Relaxed structures from a DFT study of CH3Cl adsorbed on Si-terminated TaSi2(10-12)

They can include metastable forms and reference structures, such as a clean host or a free molecule. Learned potentials proposed many of the starting structures, and made any amorphous part.

A slab (CClH3Si60Ta27), relaxed in rev-vdW-DF2 with the first 45 atoms held:
92
Lattice="14.3049 0 0 -4.6427 10.6756 0 0 0 25" pbc="T T F"
Si 10.787 1.638 6
Si 6.519 2.264 6.038
Si -0.298 5.197 6
Si 9.74 5.822 6.038
Si 2.923 8.755 6
Si -1.344 9.381 6.038
Si 13.721 0.529 6.488
Si 2.636 4.087 6.488
Si 5.857 7.646 6.488
Ta 8.317 0.564 6.88
Si 4.068 1.101 6.86
Ta 11.538 4.123 6.88
Si 7.289 4.66 6.86
Ta 0.454 7.681 6.88
Si 10.509 8.218 6.86
Ta 0.257 3.004 7.31
Ta 3.478 6.563 7.31
Ta 6.698 10.121 7.31
Ta 1.67 0.107 7.74
Ta 4.891 3.665 7.74
Ta 8.112 7.224 7.74
Si 9.069 3.049 7.759
Si -2.015 6.607 7.759
Si 1.205 10.166 7.759
Si 12.182 1.921 8.132
Si 1.098 5.48 8.132
Si 4.319 9.038 8.132
Si 6.761 2.045 8.581
Si 2.493 2.671 8.62
Si 9.981 5.604 8.581
Si 5.714 6.229 8.62
Si -1.103 9.162 8.581
Si 8.935 9.788 8.62
Si 9.695 0.936 9.069
Si -1.389 4.494 9.069
Si 1.831 8.053 9.069
Si 0.042 1.508 9.442
Si 3.263 5.067 9.442
Si 6.483 8.625 9.442
Ta 4.291 0.971 9.461
Ta 7.512 4.53 9.461
Ta 10.733 8.088 9.461
Ta 10.536 3.411 9.891
Ta -0.548 6.97 9.891
Ta 2.672 10.528 9.891
Ta 11.944 0.517 10.297
Si 5.042 3.437 10.312
Ta 0.866 4.071 10.304
Si 8.264 6.995 10.312
Ta 4.086 7.629 10.301
Si -2.799 10.562 10.332
Si 8.177 2.325 10.694
Si 11.4 5.886 10.697
Si 0.305 9.449 10.708
Si 12.775 3.088 11.176
Si 1.69 6.642 11.175
Si 9.125 9.555 11.201
Si 4.916 10.2 11.168
Si 2.699 2.442 11.267
Si 5.923 6.014 11.259
Si 5.639 1.349 11.727
Si 8.87 4.914 11.711
Si -2.225 8.485 11.744
Ta 0.268 1.4 12.019
Ta 3.507 4.97 12.018
Ta 6.725 8.523 12.02
Si 10.403 1.922 12.204
Si -0.686 5.481 12.204
Si 2.553 9.027 12.19
Ta 6.548 3.786 12.386
Ta 9.761 7.34 12.388
Ta 3.313 0.231 12.467
Ta 7.918 0.911 12.833
Ta 11.132 4.472 12.839
Ta 0.053 8.021 12.838
Si 12.215 0.25 12.934
Si 1.112 3.808 12.944
Si 4.35 7.376 12.944
Si 4.179 2.708 13.224
Si 7.38 6.223 13.238
Si -3.851 9.784 13.207
Si 12.728 2.617 13.576
Si 8.869 3.311 13.616
Si 1.657 6.168 13.576
Si -2.211 6.857 13.623
Si 4.905 9.759 13.567
Si 1.06 10.39 13.604
Cl -1.722 10.646 15.401
H 0.982 1.344 15.479
H 2.498 2.269 15.811
C 1.936 1.352 16.021
H 1.798 1.19 17.094

A slab (CClH3Si60Ta27), relaxed in rev-vdW-DF2 with the first 45 atoms held:
92
Lattice="14.3049 0 0 -4.6427 10.6756 0 0 0 25" pbc="T T F"
Si 10.787 1.638 6
Si 6.519 2.264 6.038
Si -0.298 5.197 6
Si 9.74 5.822 6.038
Si 2.923 8.755 6
Si -1.344 9.381 6.038
Si 13.721 0.529 6.488
Si 2.636 4.087 6.488
Si 5.857 7.646 6.488
Ta 8.317 0.564 6.88
Si 4.068 1.101 6.86
Ta 11.538 4.123 6.88
Si 7.289 4.66 6.86
Ta 0.454 7.681 6.88
Si 10.509 8.218 6.86
Ta 0.257 3.004 7.31
Ta 3.478 6.563 7.31
Ta 6.698 10.121 7.31
Ta 1.67 0.107 7.74
Ta 4.891 3.665 7.74
Ta 8.112 7.224 7.74
Si 9.069 3.049 7.759
Si -2.015 6.607 7.759
Si 1.205 10.166 7.759
Si 12.182 1.921 8.132
Si 1.098 5.48 8.132
Si 4.319 9.038 8.132
Si 6.761 2.045 8.581
Si 2.493 2.671 8.62
Si 9.981 5.604 8.581
Si 5.714 6.229 8.62
Si -1.103 9.162 8.581
Si 8.935 9.788 8.62
Si 9.695 0.936 9.069
Si -1.389 4.494 9.069
Si 1.831 8.053 9.069
Si 0.042 1.508 9.442
Si 3.263 5.067 9.442
Si 6.483 8.625 9.442
Ta 4.291 0.971 9.461
Ta 7.512 4.53 9.461
Ta 10.733 8.088 9.461
Ta 10.536 3.411 9.891
Ta -0.548 6.97 9.891
Ta 2.672 10.528 9.891
Ta 11.946 0.519 10.306
Si 5.048 3.442 10.31
Ta 0.865 4.074 10.302
Si 8.266 7.011 10.307
Ta 4.085 7.635 10.302
Si -2.82 10.56 10.307
Si 8.18 2.32 10.728
Si 11.401 5.886 10.692
Si 0.316 9.443 10.694
Si 12.778 3.083 11.172
Si 5.928 6.022 11.248
Si 1.696 6.641 11.173
Si 4.907 10.215 11.189
Si 2.704 2.465 11.254
Si 9.147 9.583 11.256
Si 5.67 1.361 11.72
Si 8.882 4.939 11.681
Si -2.216 8.481 11.714
Ta 0.291 1.414 12.022
Ta 3.513 4.971 12.022
Ta 6.736 8.528 12.015
Si 10.401 1.933 12.236
Si -0.679 5.483 12.205
Si 2.551 9.04 12.214
Ta 3.322 0.235 12.371
Ta 6.547 3.805 12.387
Ta 9.767 7.357 12.382
Ta 11.14 4.483 12.839
Ta 0.048 8.024 12.835
Si 12.219 0.268 12.944
Ta 7.926 0.915 12.929
Si 1.135 3.819 12.944
Si 4.358 7.353 12.944
Si 4.165 2.67 13.23
Si 7.374 6.235 13.232
Si -3.713 9.787 13.24
Si 12.767 2.652 13.574
Si 8.863 3.41 13.588
Si 1.666 6.191 13.574
Si -2.22 6.873 13.618
Si 4.924 9.698 13.567
Si 0.959 10.398 13.578
Cl 8.092 1.077 15.712
H 6.842 3.093 15.944
H 5.811 1.619 16.121
C 6.757 2.099 16.396
H 6.908 2.125 17.479

A slab (CClH3Si60Ta27), relaxed in rev-vdW-DF2 with the first 45 atoms held:
92
Lattice="14.3049 0 0 -4.6427 10.6756 0 0 0 25" pbc="T T F"
Si 10.787 1.638 6
Si 6.519 2.264 6.038
Si -0.298 5.197 6
Si 9.74 5.822 6.038
Si 2.923 8.755 6
Si -1.344 9.381 6.038
Si 13.721 0.529 6.488
Si 2.636 4.087 6.488
Si 5.857 7.646 6.488
Ta 8.317 0.564 6.88
Si 4.068 1.101 6.86
Ta 11.538 4.123 6.88
Si 7.289 4.66 6.86
Ta 0.454 7.681 6.88
Si 10.509 8.218 6.86
Ta 0.257 3.004 7.31
Ta 3.478 6.563 7.31
Ta 6.698 10.121 7.31
Ta 1.67 0.107 7.74
Ta 4.891 3.665 7.74
Ta 8.112 7.224 7.74
Si 9.069 3.049 7.759
Si -2.015 6.607 7.759
Si 1.205 10.166 7.759
Si 12.182 1.921 8.132
Si 1.098 5.48 8.132
Si 4.319 9.038 8.132
Si 6.761 2.045 8.581
Si 2.493 2.671 8.62
Si 9.981 5.604 8.581
Si 5.714 6.229 8.62
Si -1.103 9.162 8.581
Si 8.935 9.788 8.62
Si 9.695 0.936 9.069
Si -1.389 4.494 9.069
Si 1.831 8.053 9.069
Si 0.042 1.508 9.442
Si 3.263 5.067 9.442
Si 6.483 8.625 9.442
Ta 4.291 0.971 9.461
Ta 7.512 4.53 9.461
Ta 10.733 8.088 9.461
Ta 10.536 3.411 9.891
Ta -0.548 6.97 9.891
Ta 2.672 10.528 9.891
Ta 11.949 0.516 10.302
Si 5.046 3.452 10.306
Ta 0.864 4.077 10.302
Si 8.264 7.001 10.306
Ta 4.082 7.636 10.307
Si -2.816 10.56 10.309
Si 8.181 2.329 10.692
Si 11.4 5.885 10.696
Si 0.317 9.436 10.73
Si 2.705 2.464 11.247
Si 12.78 3.082 11.173
Si 1.685 6.655 11.189
Si 4.915 10.201 11.171
Si 5.927 6.024 11.254
Si 9.146 9.582 11.254
Si 5.662 1.381 11.679
Si 8.869 4.922 11.714
Si -2.192 8.479 11.718
Ta 0.292 1.411 12.022
Ta 3.515 4.969 12.012
Ta 6.733 8.531 12.023
Si 10.407 1.924 12.207
Si -0.669 5.481 12.218
Si 2.539 9.049 12.237
Ta 3.323 0.249 12.383
Ta 6.546 3.798 12.381
Ta 9.761 7.353 12.37
Ta 7.917 0.923 12.836
Ta 11.133 4.463 12.835
Si 12.22 0.26 12.944
Si 1.142 3.792 12.943
Si 4.36 7.381 12.945
Ta 0.061 8.034 12.941
Si 4.154 2.676 13.23
Si 7.37 6.228 13.24
Si -3.698 9.787 13.231
Si 12.75 2.631 13.574
Si 8.864 3.314 13.617
Si 1.708 6.14 13.565
Si -2.274 6.841 13.576
Si 4.902 9.769 13.572
Si 0.993 10.528 13.584
Cl -0.149 8.175 15.68
H 1.814 9.469 16.126
H 2.125 7.687 16.176
C 1.452 8.497 16.481
H 1.268 8.497 17.559

A slab (CClH3Si60Ta27), relaxed in rev-vdW-DF2 with the first 45 atoms held:
92
Lattice="14.3049 0 0 -4.6427 10.6756 0 0 0 25" pbc="T T F"
Si 10.787 1.638 6
Si 6.519 2.264 6.038
Si -0.298 5.197 6
Si 9.74 5.822 6.038
Si 2.923 8.755 6
Si -1.344 9.381 6.038
Si 13.721 0.529 6.488
Si 2.636 4.087 6.488
Si 5.857 7.646 6.488
Ta 8.317 0.564 6.88
Si 4.068 1.101 6.86
Ta 11.538 4.123 6.88
Si 7.289 4.66 6.86
Ta 0.454 7.681 6.88
Si 10.509 8.218 6.86
Ta 0.257 3.004 7.31
Ta 3.478 6.563 7.31
Ta 6.698 10.121 7.31
Ta 1.67 0.107 7.74
Ta 4.891 3.665 7.74
Ta 8.112 7.224 7.74
Si 9.069 3.049 7.759
Si -2.015 6.607 7.759
Si 1.205 10.166 7.759
Si 12.182 1.921 8.132
Si 1.098 5.48 8.132
Si 4.319 9.038 8.132
Si 6.761 2.045 8.581
Si 2.493 2.671 8.62
Si 9.981 5.604 8.581
Si 5.714 6.229 8.62
Si -1.103 9.162 8.581
Si 8.935 9.788 8.62
Si 9.695 0.936 9.069
Si -1.389 4.494 9.069
Si 1.831 8.053 9.069
Si 0.042 1.508 9.442
Si 3.263 5.067 9.442
Si 6.483 8.625 9.442
Ta 4.291 0.971 9.461
Ta 7.512 4.53 9.461
Ta 10.733 8.088 9.461
Ta 10.536 3.411 9.891
Ta -0.548 6.97 9.891
Ta 2.672 10.528 9.891
Ta 11.95 0.516 10.303
Si 5.048 3.443 10.312
Ta 0.865 4.072 10.301
Si 8.267 7 10.313
Ta 4.086 7.632 10.302
Si -2.816 10.558 10.311
Si 8.18 2.325 10.697
Si 11.398 5.883 10.697
Si 0.316 9.442 10.697
Si 12.775 3.081 11.168
Si 1.693 6.642 11.174
Si 4.914 10.202 11.174
Si 2.702 2.46 11.26
Si 5.922 6.018 11.26
Si 9.142 9.577 11.262
Si 5.648 1.361 11.715
Si 8.873 4.918 11.715
Si -2.215 8.475 11.716
Ta 0.289 1.411 12.019
Ta 3.508 4.969 12.025
Ta 6.73 8.529 12.024
Si 10.401 1.925 12.206
Si -0.682 5.486 12.208
Si 2.541 9.043 12.211
Ta 3.325 0.23 12.384
Ta 6.547 3.789 12.387
Ta 9.766 7.346 12.387
Ta 7.913 0.915 12.839
Ta 11.141 4.469 12.838
Ta 0.049 8.032 12.84
Si 12.211 0.282 12.945
Si 1.115 3.83 12.939
Si 4.348 7.385 12.943
Si 4.158 2.667 13.239
Si 7.379 6.227 13.238
Si -3.706 9.785 13.238
Si 12.805 2.67 13.585
Si 8.872 3.313 13.622
Si 1.683 6.21 13.578
Si -2.217 6.867 13.623
Si 4.905 9.767 13.577
Si 1.003 10.431 13.62
H 1.756 1.94 15.49
C 1.303 1.578 16.42
Cl -0.42 2.106 16.444
H 1.323 0.485 16.456
H 1.795 2.014 17.294

A slab (CClH3Si60Ta27), relaxed in rev-vdW-DF2 with the first 45 atoms held:
92
Lattice="14.3049 0 0 -4.6427 10.6756 0 0 0 25" pbc="T T F"
Si 10.787 1.638 6
Si 6.519 2.264 6.038
Si -0.298 5.197 6
Si 9.74 5.822 6.038
Si 2.923 8.755 6
Si -1.344 9.381 6.038
Si 13.721 0.529 6.488
Si 2.636 4.087 6.488
Si 5.857 7.646 6.488
Ta 8.317 0.564 6.88
Si 4.068 1.101 6.86
Ta 11.538 4.123 6.88
Si 7.289 4.66 6.86
Ta 0.454 7.681 6.88
Si 10.509 8.218 6.86
Ta 0.257 3.004 7.31
Ta 3.478 6.563 7.31
Ta 6.698 10.121 7.31
Ta 1.67 0.107 7.74
Ta 4.891 3.665 7.74
Ta 8.112 7.224 7.74
Si 9.069 3.049 7.759
Si -2.015 6.607 7.759
Si 1.205 10.166 7.759
Si 12.182 1.921 8.132
Si 1.098 5.48 8.132
Si 4.319 9.038 8.132
Si 6.761 2.045 8.581
Si 2.493 2.671 8.62
Si 9.981 5.604 8.581
Si 5.714 6.229 8.62
Si -1.103 9.162 8.581
Si 8.935 9.788 8.62
Si 9.695 0.936 9.069
Si -1.389 4.494 9.069
Si 1.831 8.053 9.069
Si 0.042 1.508 9.442
Si 3.263 5.067 9.442
Si 6.483 8.625 9.442
Ta 4.291 0.971 9.461
Ta 7.512 4.53 9.461
Ta 10.733 8.088 9.461
Ta 10.536 3.411 9.891
Ta -0.548 6.97 9.891
Ta 2.672 10.528 9.891
Ta 11.95 0.516 10.303
Si 5.048 3.443 10.312
Ta 0.865 4.071 10.3
Si 8.267 7 10.313
Ta 4.086 7.632 10.302
Si -2.817 10.558 10.311
Si 8.18 2.325 10.697
Si 11.398 5.883 10.698
Si 0.316 9.443 10.697
Si 12.775 3.081 11.171
Si 1.694 6.642 11.174
Si 4.914 10.202 11.174
Si 2.703 2.46 11.259
Si 5.922 6.018 11.26
Si 9.143 9.578 11.262
Si 5.648 1.361 11.715
Si 8.873 4.918 11.715
Si -2.216 8.476 11.716
Ta 0.289 1.411 12.017
Ta 3.508 4.969 12.025
Ta 6.73 8.529 12.024
Si 10.401 1.925 12.205
Si -0.683 5.487 12.207
Si 2.541 9.043 12.211
Ta 3.324 0.23 12.385
Ta 6.547 3.789 12.387
Ta 9.766 7.347 12.388
Ta 7.913 0.915 12.839
Ta 11.141 4.469 12.838
Ta 0.049 8.032 12.84
Si 12.213 0.28 12.944
Si 1.115 3.829 12.937
Si 4.348 7.385 12.943
Si 4.157 2.668 13.239
Si 7.378 6.227 13.238
Si -3.707 9.786 13.242
Si 12.796 2.66 13.586
Si 8.871 3.313 13.622
Si 1.681 6.207 13.577
Si -2.218 6.868 13.623
Si 4.905 9.766 13.577
Si 1.002 10.431 13.62
H 1.799 1.657 15.496
Cl -0.401 1.708 16.402
C 1.361 2.078 16.407
H 1.479 3.166 16.431
H 1.794 1.616 17.299
